Relaxed structures: amorphous SiO2/HfO2 with an oxide layer of 75% Te and 25% Nb

Each slab has the added oxide between SiO2 below and HfO2 above. Learned potentials melted, quenched and relaxed it. DFT then relaxed only its middle, for up to 12 steps.

A slab (Hf24Nb2O113Si24Te6), relaxed in r2SCAN:
169
Lattice="10.5 0 0 0 10.5 0 0 0 30" pbc="T T F"
O 3.506 0.895 5.206
O 6.03 0.002 5.333
O 8.492 1.073 5.434
O 0.724 1.404 5.356
O 3.828 8.836 5.645
Si 4.524 10.298 5.869
Si 2.151 1.126 6.089
Si 9.848 1.529 6.213
O 1.508 7.546 6.206
Si 7.138 0.727 6.279
O 4.62 3.964 6.318
O 7.426 4.479 6.262
O 1.972 4.996 6.415
O 9.909 5.659 6.496
O 9.697 3.078 6.62
Si 2.565 8.672 6.689
O 6.497 2.115 6.849
O 1.912 10.171 6.811
Si 6.124 3.7 6.921
Si 0.924 6.165 6.88
O 2.488 2.455 6.985
Si 3.104 3.962 6.985
Si 8.919 4.444 6.968
O 4.598 0.019 7.507
O 9.974 0.565 7.526
O 7.571 10.186 7.462
O 3.237 8.404 8.164
Si 8.942 10.105 8.345
O 0.801 6.593 8.449
O 6.092 4.233 8.464
O 3.309 4.565 8.45
O 8.658 4.427 8.586
O 9.435 8.549 8.579
Si 4.135 9.627 8.792
Si 0.123 7.759 9.406
Si 7.438 3.957 9.481
O 2.993 0.058 9.675
O 8.513 0.075 9.795
O 5.318 9.249 9.788
O 0.995 9.026 9.925
O 8.143 2.558 10.006
Si 3.391 4.675 10.057
O 0.289 1.148 10.285
Si 1.522 10.473 10.444
O 1.994 5.302 10.533
Si 9.155 1.332 10.571
O 4.612 5.646 10.553
O 10.347 6.859 10.745
O 3.576 3.215 10.758
O 7.129 4.862 10.771
O 6.44 7.43 11.242
Si 5.522 8.761 11.328
Si 6.006 5.87 11.353
Si 0.993 6.024 11.566
O 4.109 8.4 12.006
O 1.738 0.004 12.053
O 8.595 1.13 12.069
Te 6.536 1.332 12.149
O 6.245 9.932 12.207
Si 3.424 2.932 12.373
O 1.889 7.051 12.432
O 0.33 4.898 12.508
O 4.526 1.83 12.803
O 1.872 2.696 12.804
O 5.922 5.55 12.945
O 3.639 4.399 13.062
Si 3.093 7.829 13.138
O 10.453 8.99 13.207
Si 0.718 3.644 13.493
Si 1.212 9.96 13.497
O 9.912 2.767 13.767
O 7.028 1.588 13.919
Si 4.604 5.371 13.878
O 2.497 9.051 14.022
O 3.911 6.822 14.115
Te 9.202 8.376 14.623
O 0.743 0.449 14.724
O 8.428 10.06 14.667
O 1.225 4.296 14.909
Hf 9.113 1.437 15.008
O 4.967 4.704 15.293
Te 5.767 1.966 15.688
O 10.411 8.651 16.023
O 7.579 2.268 16.175
O 7.682 7.757 16.153
O 2.963 0.404 16.388
O 9.89 3.196 16.461
O 9.885 5.963 16.518
O 5.682 0.346 16.651
Nb 0.567 4.612 16.694
Te 4.158 9.501 16.73
Te 7.658 6.046 16.81
Hf 0.967 10.231 16.777
O 9.719 0.795 16.915
O 2.587 5.04 17.096
O 2.345 8.556 17.107
O 5.336 3.088 17.236
Nb 4.433 4.896 17.188
O 5.65 6.288 17.371
Hf 9.085 2.301 18.262
O 1.364 1.059 18.528
O 8.226 6.392 18.571
O 7.395 1.283 18.726
O 0.311 3.974 18.672
O 4.129 9.459 18.668
O 0.471 9.301 18.815
O 7.712 3.813 18.859
O 4.548 4.276 19.025
O 7.93 9.115 19
Hf 2.312 8.116 19.062
O 4.161 1.59 19.173
Te 2.475 2.509 19.241
O 0.824 6.752 19.238
Hf 6.009 2.656 19.32
Hf 9.445 7.951 19.366
O 3.536 6.721 19.502
O 9.546 1.257 20.006
Hf 0.643 0.144 20.431
Hf 0.517 5.117 20.446
Hf 7.789 5.24 20.439
Hf 7.678 10.468 20.355
Hf 4.41 10.443 20.524
Hf 4.553 5.523 20.611
O 6.221 6.447 20.564
O 5.994 1.23 20.766
O 2.219 1.501 20.834
O 2.384 4.227 20.85
O 9.37 6.511 20.794
O 2.461 9.283 20.798
O 6.059 3.906 20.971
O 9.459 3.971 20.991
O 5.939 9.278 20.962
O 9.544 9.292 20.983
O 0.723 5.153 22.601
O 4.208 5.154 22.601
O 7.713 5.153 22.596
O 0.722 10.405 22.604
O 4.217 10.403 22.608
O 7.721 10.404 22.61
O 0.723 2.627 22.803
O 4.22 2.627 22.801
O 7.724 2.628 22.798
O 0.716 7.879 22.796
O 4.216 7.878 22.802
O 7.718 7.877 22.793
Hf 2.471 3.744 23.089
Hf 5.97 3.743 23.082
Hf 9.474 3.742 23.085
Hf 2.466 8.995 23.089
Hf 5.968 8.995 23.092
Hf 9.468 8.995 23.088
Hf 0.722 1.156 24.192
Hf 4.222 1.158 24.192
Hf 7.723 1.16 24.192
Hf 0.716 6.409 24.186
Hf 4.214 6.405 24.186
Hf 7.715 6.408 24.181
O 2.473 2.307 24.619
O 5.974 2.307 24.612
O 9.472 2.308 24.619
O 2.467 5.115 24.563
O 5.963 5.114 24.551
O 9.467 5.117 24.552
O 2.463 7.557 24.616
O 5.968 7.555 24.614
O 9.464 7.557 24.613
O 2.469 10.364 24.564
O 5.971 10.365 24.565
O 9.475 10.364 24.562

A slab (Hf24Nb2O113Si24Te6), relaxed in r2SCAN:
169
Lattice="10.5 0 0 0 10.5 0 0 0 30" pbc="T T F"
O 4.682 3.587 5.268
O 5.248 6.187 5.346
O 3.889 1.062 5.352
O 7.399 4.626 5.38
O 4.439 8.883 5.442
O 2.062 2.992 5.705
O 0.279 1.008 5.785
Si 5.783 4.693 5.763
Si 3.622 2.554 5.991
O 9.86 3.636 5.956
O 8.658 9.953 6.041
O 9.553 6.292 6.114
Si 5.192 7.603 6.14
Si 4.602 10.347 6.149
O 6.201 0.14 6.317
Si 0.587 2.57 6.277
Si 8.778 4.847 6.28
O 6.732 8.081 6.417
O 0.325 8.695 6.552
Si 10.162 10.208 6.582
Si 7.301 9.563 6.82
Si 10.303 7.266 7.205
O 5.727 4.439 7.356
O 4.367 7.405 7.511
O 3.867 2.398 7.611
O 4.069 10.345 7.695
O 8.222 4.952 7.827
O 1.017 6.368 7.821
O 0.714 2.523 7.892
O 10.142 0.188 8.136
O 9.318 7.638 8.45
O 7.586 9.566 8.422
Si 6.739 4.906 8.513
Si 4.22 1.172 8.637
Si 10.347 1.604 8.903
O 8.702 2.011 8.883
O 5.831 1.424 9.006
Si 4.479 6.776 8.984
O 5.943 6.113 9.187
O 3.157 5.896 9.31
Si 1.541 6.11 9.324
Si 8.431 8.571 9.424
Si 7.219 2.14 9.577
O 6.862 3.728 9.623
O 0.783 4.814 9.918
O 3.373 1.062 9.977
O 4.553 8.049 9.996
O 1.173 7.465 10.161
O 0.415 2.119 10.333
O 9.519 9.223 10.442
O 7.54 7.721 10.499
O 1.357 10.101 10.476
Si 0.511 8.783 10.851
Si 0.825 3.568 10.974
O 7.466 1.509 11.051
Si 2.646 0.253 11.19
Si 4.852 8.696 11.45
O 5.965 9.886 11.425
O 2.334 3.617 11.517
O 9.39 6.287 11.68
O 3.461 9.499 11.813
Si 7.912 6.947 11.879
Si 6.437 0.801 12.058
O 5.146 1.831 12.121
O 10.267 3.867 12.187
O 6.894 5.703 12.179
O 2.445 1.258 12.417
O 0.661 8.495 12.458
O 4.342 4.674 12.645
O 5.042 7.643 12.62
Nb 3.649 2.797 12.661
Si 10.052 5.334 12.83
Te 2.158 7.354 12.986
O 8.002 7.892 13.224
O 1.031 5.851 13.279
O 7.079 0.638 13.509
Te 5.639 5.656 13.63
O 9.136 5.496 14.169
O 6.34 3.993 14.267
O 3.711 2.606 14.491
O 2.139 8.004 14.7
Te 8.758 7.3 14.937
Si 7.061 0.264 15.092
O 6.037 9.504 15.337
Te 4.303 8.702 15.483
O 8.515 10.156 15.499
O 3.482 10.387 15.553
Hf 5.285 3.076 15.668
O 7.294 6.721 15.794
O 6.584 1.547 15.939
O 4.408 4.814 16.176
O 9.481 1.818 16.798
O 1.504 2.708 16.763
O 0.958 10.265 16.808
Hf 2.557 0.97 16.949
O 1.147 5.162 16.913
Te 10.301 3.699 16.997
Nb 9.651 10.428 17.088
O 4.083 2.439 17.298
O 4.154 8.356 17.317
Hf 2.888 4.428 17.384
O 9.02 8.736 17.764
O 3.349 5.938 18.727
O 3.064 0.618 18.827
O 9.47 6.184 18.826
O 9.572 0.499 18.942
O 10.269 3.598 18.909
O 6.351 8.735 18.935
O 6.222 3.418 18.978
O 6.365 6.221 18.957
O 6.237 0.957 19.071
Hf 4.743 7.471 19.05
Hf 8.055 7.551 19.11
Te 7.835 2.2 19.309
O 2.748 3.473 19.253
Hf 4.489 2.263 19.422
O 1.127 8.932 20.25
Hf 9.781 5.044 20.331
O 4.355 8.925 20.424
Hf 6.349 4.897 20.512
Hf 2.993 5.004 20.535
Hf 6.285 10.013 20.487
O 8.111 3.693 20.602
O 8.248 8.963 20.584
Hf 10.038 10.035 20.587
Hf 2.673 10.129 20.564
O 7.93 1.054 20.936
O 4.642 3.724 20.867
O 1.114 5.728 20.919
O 4.538 0.937 21.005
O 8.048 6.223 20.983
O 4.629 6.284 20.957
O 1.08 0.897 21.052
O 2.828 5.036 22.648
O 6.326 5.035 22.648
O 2.837 10.286 22.644
O 6.338 10.285 22.649
O 9.832 10.288 22.645
O 9.821 5.037 22.651
O 2.83 2.315 22.838
O 6.331 2.314 22.845
O 9.83 2.318 22.842
O 2.831 7.564 22.842
O 6.333 7.565 22.844
O 9.832 7.565 22.843
Hf 1.08 1.202 23.124
Hf 4.58 1.201 23.128
Hf 8.081 1.201 23.131
Hf 1.08 6.451 23.131
Hf 4.581 6.452 23.129
Hf 8.08 6.45 23.132
Hf 2.827 3.787 24.231
Hf 6.327 3.789 24.233
Hf 9.827 3.787 24.235
Hf 2.834 9.039 24.23
Hf 6.335 9.038 24.235
Hf 9.834 9.038 24.232
O 1.073 5.083 24.605
O 4.576 5.086 24.606
O 8.071 5.083 24.609
O 1.083 10.334 24.597
O 4.585 10.337 24.605
O 8.086 10.334 24.607
O 1.079 2.64 24.655
O 4.575 2.643 24.654
O 8.079 2.64 24.659
O 1.084 7.892 24.658
O 4.583 7.895 24.654
O 8.085 7.891 24.66

A slab (Hf24Nb2O113Si24Te6), relaxed in r2SCAN:
169
Lattice="10.5 0 0 0 10.5 0 0 0 30" pbc="T T F"
O 6.951 3.549 5.2
O 6.337 0.711 5.269
O 8.089 6.135 5.525
O 4.456 2.57 5.57
O 9.718 8.455 5.582
Si 6.037 2.273 5.711
O 1.895 8.942 5.734
O 7.079 8.586 5.752
O 0.237 0.528 5.877
Si 8.378 7.651 6.117
O 2.039 2.406 6.207
Si 7.242 4.876 6.172
Si 0.393 9.435 6.176
O 4.548 9.423 6.241
Si 6.135 9.835 6.191
O 3.613 6.975 6.261
O 5.799 5.492 6.566
Si 3.227 8.515 6.589
O 9.952 2.892 6.698
Si 0.662 1.818 6.783
Si 3.451 2.865 6.826
O 3.433 4.455 7.108
Si 4.321 5.8 7.132
O 6.229 2.314 7.309
O 8.01 4.345 7.517
O 8.595 7.397 7.705
O 6.647 10.227 7.688
O 0.296 9.447 7.789
Si 8.977 3.139 7.98
O 3.767 2.085 8.243
O 2.76 8.645 8.163
Si 6.831 1.205 8.309
O 0.946 1.65 8.394
O 8.358 1.677 8.412
O 4.397 6.359 8.628
Si 1.286 8.733 8.85
O 0.512 7.299 9.027
Si 9.356 7.279 9.137
O 9.835 3.512 9.303
O 5.946 1.311 9.641
Si 0.682 2.651 9.65
Si 4.39 1.78 9.745
O 1.806 3.79 9.893
O 8.844 5.962 9.93
O 6.237 5.076 10.043
Si 4.994 6.097 10.1
O 8.922 8.539 10.064
O 1.227 9.584 10.208
O 3.594 0.614 10.571
O 4.408 3.027 10.78
O 0.489 1.65 10.89
O 3.658 5.601 10.864
O 5.526 7.446 10.854
Si 2.273 4.821 11.076
Te 7.931 4.799 11.145
Si 0.684 0.105 11.343
O 1.185 5.941 11.406
Si 8.996 8.708 11.68
O 9.768 10.111 11.965
Si 3.423 0.362 12.19
Si 6.382 7.475 12.237
O 7.477 8.685 12.242
Si 4 3.182 12.36
O 2.525 3.879 12.385
O 9.507 4.899 12.381
O 7.215 6.067 12.369
O 9.879 7.552 12.373
O 1.839 0.102 12.478
Si 0.063 6.1 12.567
O 4.279 9.648 12.757
O 3.89 1.7 12.981
O 4.987 4.165 13.168
O 5.436 7.512 13.532
O 7.09 2.657 13.939
O 0.808 6.059 14.013
Si 4.407 8.673 14.069
O 2.934 8.02 14.331
Te 6.074 3.918 14.771
Te 2.555 6.1 14.786
O 5.039 9.385 15.339
Te 0.478 10.419 15.338
O 1.631 1.398 15.356
O 4.854 2.81 15.656
Te 7.712 1.116 15.788
O 2.458 4.296 15.935
O 8.918 8.068 16.205
O 9.603 0.828 16.342
O 1.763 6.683 16.381
Hf 3.026 2.309 16.463
O 7.768 2.903 16.512
O 10.135 4.428 16.478
O 1.307 9.53 16.677
O 6.784 0.39 17.187
O 3.873 0.786 17.311
Hf 4.973 9.688 17.348
Hf 1.368 4.967 17.586
O 3.602 8.309 17.623
Nb 8.93 3.999 17.745
Nb 8.822 7.745 17.914
O 7.941 5.604 18.055
Hf 1.735 8.129 18.117
O 2.135 2.983 18.176
O 0.073 6.663 18.299
O 7.126 8.541 18.472
O 10.046 9.055 18.596
O 9.147 2.255 18.742
O 0.031 4.276 18.949
O 2.304 6.074 19.102
O 5.253 6.061 19.202
O 6.619 2.642 19.436
O 4.975 9.733 19.455
O 1.887 9.529 19.608
Hf 6.986 5.893 20.124
O 8.669 7.027 20.14
Hf 1.731 2.687 20.208
Hf 6.813 9.438 20.297
Te 8.258 2.393 20.395
O 8.485 4.391 20.419
Hf 10.336 5.93 20.4
O 8.549 10.369 20.357
O 3.303 1.345 20.509
O 3.384 3.869 20.462
Hf 3.841 5.933 20.501
Hf 10.421 9.648 20.502
Hf 4.965 2.555 20.665
Hf 3.509 9.7 20.772
O 0.703 0.981 21.007
O 3.409 7.782 21.009
O 0.555 7.748 21.078
O 6.331 7.694 21.127
O 6.002 0.771 21.171
O 0.892 4.29 21.174
O 5.849 4.437 21.162
O 4.673 2.562 22.734
O 9.925 2.561 22.727
O 4.674 6.061 22.735
O 9.925 6.062 22.729
O 4.675 9.56 22.734
O 9.925 9.561 22.729
O 1.952 2.556 22.929
O 7.2 2.557 22.93
O 1.952 6.057 22.928
O 7.201 6.057 22.929
O 1.953 9.557 22.926
O 7.203 9.556 22.93
Hf 0.84 0.806 23.213
Hf 6.089 0.805 23.218
Hf 0.84 4.306 23.212
Hf 6.088 4.307 23.218
Hf 0.839 7.806 23.212
Hf 6.089 7.806 23.218
Hf 3.425 2.555 24.319
Hf 8.677 2.556 24.313
Hf 3.424 6.056 24.318
Hf 8.676 6.056 24.314
Hf 3.424 9.555 24.317
Hf 8.677 9.555 24.316
O 2.28 0.806 24.741
O 4.72 0.808 24.691
O 7.532 0.806 24.741
O 9.972 0.81 24.686
O 2.279 4.307 24.74
O 4.721 4.308 24.692
O 7.532 4.307 24.74
O 9.972 4.308 24.684
O 2.279 7.806 24.739
O 4.72 7.809 24.692
O 7.531 7.805 24.743
O 9.973 7.809 24.686

A slab (Hf24Nb2O113Si24Te6), relaxed in r2SCAN:
169
Lattice="10.5 0 0 0 10.5 0 0 0 30" pbc="T T F"
O 7.549 8.555 5.203
O 10.416 8.448 5.34
O 9.002 6.321 5.384
O 5.518 10.246 5.547
O 6.22 2.295 5.735
Si 8.935 7.883 5.744
O 3.552 1.296 5.845
O 8.865 1.651 5.928
O 2.024 6.709 5.997
O 2.268 9.375 5.956
O 0.997 1.225 6.073
O 0.493 4.634 6.143
Si 5.123 1.172 6.225
O 8.237 4.099 6.194
Si 1.264 8.144 6.244
Si 6.49 9.203 6.282
Si 7.66 2.62 6.447
Si 9.44 5.14 6.413
Si 2.34 0.419 6.479
Si 10.136 1.412 6.898
Si 1.809 5.321 6.863
O 5.609 8.139 7.138
O 3.163 4.462 7.166
O 7.305 10.165 7.33
O 8.773 8.165 7.353
O 9.89 0.076 7.776
O 0.75 8.021 7.793
O 5.156 1.197 7.863
O 10.246 2.674 7.926
O 9.471 5.821 7.89
O 2.434 0.303 8.089
O 7.465 2.416 8.051
Si 8.641 9.618 8.055
O 1.423 5.681 8.416
O 5.323 3.706 8.563
Si 4.047 4.688 8.557
O 4.529 6.225 8.569
Si 0.167 6.698 8.589
Si 5.025 7.752 8.613
Si 6.013 2.256 8.76
O 3.753 8.69 9.03
Si 2.902 10.031 9.436
Si 10.231 2.791 9.535
O 8.413 9.299 9.638
O 6.231 7.798 9.695
O 3.272 4.43 9.933
O 1.287 2.686 9.993
O 9.647 4.223 10
O 9.373 1.631 10.246
O 10.337 6.789 10.165
O 3.702 0.647 10.332
O 6.266 1.877 10.281
O 1.652 9.559 10.383
Si 7.257 8.656 10.601
Si 2.183 3.716 10.854
Si 10.199 5.372 10.985
O 6.368 9.861 11.202
O 1.187 4.863 11.494
Si 6.414 0.92 11.568
Si 3.548 1.268 11.846
Si 9.413 1.375 11.865
O 3.044 2.824 11.913
O 7.834 7.813 11.857
Si 1.243 9.874 11.934
O 10.252 10.491 12.057
O 9.101 5.579 12.152
O 7.831 1.213 12.313
O 2.4 0.366 12.535
O 5.072 1.21 12.472
O 10.165 2.603 12.549
O 1.312 8.589 12.934
Si 8.226 6.695 12.982
O 6.855 6.026 13.643
Te 10.473 3.965 14.079
O 9.119 7.134 14.231
O 1.371 2.813 14.701
O 9 3.096 14.849
Nb 1.531 8.833 14.84
O 3.44 1.337 14.915
Te 5.801 6.816 15.116
O 0.598 10.423 15.148
Te 6.467 1.7 15.245
O 3.378 9.012 15.207
O 5.255 3.108 15.477
Te 3.097 3.022 15.618
O 0.837 7.383 15.65
O 10.448 4.888 15.921
O 7.136 7.825 15.86
Hf 9.334 7.066 16.23
O 5.604 0.375 16.288
Hf 3.624 0.034 16.515
O 9.352 9.076 16.507
O 5.61 5.678 16.593
O 7.526 2.208 16.706
Hf 9.216 3.564 16.869
O 8.231 5.405 16.947
O 10.467 1.88 17.069
O 1.699 9.494 17.13
Nb 10.414 10.483 17.066
O 2.725 1.947 17.239
Hf 6.802 5.51 18.326
O 8.145 7.455 18.279
O 8.786 0.134 18.421
O 4.074 10.212 18.434
O 7.915 3.59 18.645
O 10.395 3.829 18.648
O 0.088 7.361 18.591
O 5.548 3.723 18.831
Te 6.993 8.906 18.765
Hf 1.397 2.467 18.88
O 2.95 7.183 18.873
O 0.764 0.23 18.975
Te 6.71 2.083 19.036
O 5.832 7.308 18.966
Hf 1.584 8.574 19.009
O 2.548 4.074 19.119
O 7.999 5.596 20.088
Hf 9.575 0.26 20.242
Hf 9.378 7.173 20.175
Hf 3.901 0.168 20.34
O 2.823 1.86 20.259
Hf 4.042 3.686 20.252
Hf 9.268 3.912 20.295
Hf 4.244 7.425 20.279
O 8.063 8.97 20.345
O 8.055 1.937 20.433
O 2.779 9.055 20.626
O 5.362 1.944 20.654
O 0.092 2.12 20.663
O 4.88 5.518 20.729
O 0.093 8.935 20.71
O 5.391 9.159 20.704
O 10.469 5.526 20.813
O 4.147 0.276 22.408
O 9.398 0.274 22.4
O 4.142 3.779 22.41
O 9.395 3.783 22.4
O 4.144 7.276 22.41
O 9.395 7.275 22.4
O 1.425 0.271 22.599
O 6.672 0.274 22.601
O 1.422 3.771 22.602
O 6.669 3.775 22.605
O 1.422 7.271 22.604
O 6.671 7.274 22.605
Hf 0.312 2.02 22.884
Hf 5.559 2.023 22.894
Hf 0.309 5.521 22.887
Hf 5.557 5.525 22.895
Hf 0.312 9.02 22.885
Hf 5.56 9.024 22.893
Hf 2.895 0.27 23.991
Hf 8.148 0.272 23.985
Hf 2.893 3.77 23.994
Hf 8.147 3.774 23.988
Hf 2.894 7.27 23.994
Hf 8.148 7.272 23.989
O 1.748 2.019 24.415
O 4.19 2.024 24.365
O 7.003 2.023 24.415
O 9.442 2.026 24.354
O 1.747 5.519 24.417
O 4.188 5.525 24.368
O 7 5.524 24.418
O 9.441 5.526 24.361
O 1.748 9.022 24.416
O 4.19 9.023 24.365
O 7.002 9.025 24.416
O 9.442 9.022 24.356

A slab (Hf24Nb2O113Si24Te6), relaxed in r2SCAN:
169
Lattice="10.5 0 0 0 10.5 0 0 0 30" pbc="T T F"
O 5.884 4.93 5.236
O 6.747 2.186 5.323
O 7.482 9.965 5.389
O 4.007 6.961 5.521
O 6.456 7.503 5.534
O 4.28 2.982 5.685
O 2.08 8.963 5.729
O 2.395 1.121 5.804
Si 5.82 3.424 5.892
O 1.711 3.65 5.889
O 1.597 6.34 5.858
Si 5.43 6.338 5.964
Si 7.099 0.85 6.189
Si 2.645 7.499 6.21
O 8.898 7.745 6.247
Si 7.484 8.54 6.2
Si 2.865 2.581 6.325
O 9.919 5.189 6.308
Si 1.023 4.974 6.5
Si 1.762 10.338 6.559
O 0.201 0.15 6.889
O 5.765 0.5 7.089
Si 9.241 6.435 7.137
O 8.332 1.097 7.209
O 6.34 3.605 7.433
O 5.428 6.012 7.579
O 7.07 8.876 7.748
O 7.943 5.783 7.829
O 2.886 7.628 7.815
O 3.097 2.569 7.925
Si 9.657 0.679 8.019
O 2.472 10.2 8.003
O 1.308 4.886 8.102
Si 6.574 5.019 8.216
O 10.321 6.966 8.259
Si 6.027 9.979 8.339
Si 3.154 8.936 8.737
O 10.076 2.051 8.813
O 4.735 9.194 8.867
Si 0.505 5.686 9.24
O 9.527 10.191 9.313
Si 3.217 2.729 9.504
O 6.598 0.39 9.564
O 3.753 4.213 9.791
O 6.226 5.048 9.81
O 4.339 1.699 10.043
O 10.289 4.382 10.049
Si 0.165 2.752 10.117
O 1.775 2.551 10.219
O 2.629 8.949 10.239
O 1.399 6.446 10.316
Si 5.686 1.07 10.712
Si 4.822 5.028 10.674
Si 9.702 0.043 10.919
O 4.008 6.405 11.014
O 9.989 1.675 11.195
Si 2.459 6.427 11.549
O 0.479 9.696 11.488
O 6.451 2.182 11.646
Si 2 9.232 11.693
O 5.164 10.421 11.71
O 8.48 10.03 11.824
O 5.088 4.34 12.108
O 2.144 5.075 12.399
O 2.134 7.767 12.413
Te 8.519 7.94 12.61
O 2.726 10.354 12.599
Si 5.604 2.983 12.818
O 6.666 8.145 12.921
Si 4.221 0.346 12.965
O 4.334 1.984 13.156
O 8.533 5.952 13.164
O 8.94 3.271 13.451
O 1.28 2.613 13.589
Te 9.292 1.448 13.954
Te 1.905 4.212 14.105
Si 9.131 4.795 14.094
O 6.311 3.443 14.196
O 4.848 10.137 14.248
O 8.748 8.697 14.31
O 7.567 0.805 14.442
O 0.227 5.085 14.423
Hf 6.7 9.427 14.496
O 5.39 5.797 15.42
O 8.434 4.734 15.558
O 9.777 1.729 15.761
Nb 6.44 4.296 15.942
O 6 8.549 16.143
Te 4.031 1.251 16.822
O 5.29 3.223 16.751
Nb 5.143 7.016 16.928
Te 9.722 3.191 17.091
O 3.394 6.351 17.108
O 2.638 2.448 17.164
O 3.129 10.1 17.218
O 7.824 3.032 17.259
O 6.591 6.001 17.589
O 9.768 1.856 18.498
Te 8.25 9.545 18.643
O 4.444 1.342 18.703
O 4.352 7.891 18.742
O 9.314 7.784 18.841
O 9.242 4.521 18.886
O 4.003 4.44 18.992
O 1.48 4.5 19.039
O 1.614 7.929 19.048
Hf 2.852 6.163 19.115
O 6.922 8.242 19.108
Hf 2.705 9.622 19.119
O 7.126 0.767 19.176
O 1.757 0.924 19.263
Hf 2.757 2.822 19.281
Hf 7.927 2.704 19.436
O 6.809 4.388 19.445
Hf 7.921 6.17 19.351
O 9.362 9.932 20.149
Hf 0.2 1.069 20.533
Hf 0.073 4.504 20.544
Hf 0.147 7.885 20.501
O 4.094 9.776 20.529
Hf 5.46 0.9 20.559
Hf 5.2 4.438 20.613
Hf 5.381 8.061 20.564
O 4.134 6.281 20.71
O 4.117 2.648 20.8
O 9.373 2.714 20.84
O 9.37 6.195 20.802
O 1.398 2.781 20.976
O 1.385 6.227 20.963
O 6.662 6.37 20.96
O 1.25 9.664 20.998
O 6.63 2.574 21.053
O 6.527 9.717 21.143
O 0.213 0.98 22.683
O 5.464 0.978 22.685
O 0.209 4.468 22.693
O 5.46 4.467 22.687
O 0.211 7.966 22.683
O 5.462 7.968 22.681
O 2.737 0.971 22.874
O 7.987 0.974 22.881
O 2.734 4.467 22.887
O 7.985 4.471 22.89
O 2.733 7.964 22.872
O 7.984 7.972 22.878
Hf 1.617 2.718 23.173
Hf 6.869 2.722 23.175
Hf 1.617 6.215 23.172
Hf 6.869 6.22 23.17
Hf 1.621 9.718 23.16
Hf 6.872 9.722 23.168
Hf 4.203 0.967 24.265
Hf 9.457 0.972 24.268
Hf 4.205 4.465 24.27
Hf 9.453 4.47 24.276
Hf 4.202 7.965 24.26
Hf 9.453 7.971 24.265
O 0.245 2.717 24.647
O 5.493 2.72 24.644
O 0.244 6.222 24.644
O 5.493 6.219 24.637
O 0.245 9.722 24.627
O 5.493 9.719 24.632
O 3.054 2.713 24.699
O 8.305 2.72 24.704
O 3.055 6.22 24.696
O 8.303 6.226 24.698
O 3.054 9.716 24.685
O 8.306 9.721 24.696
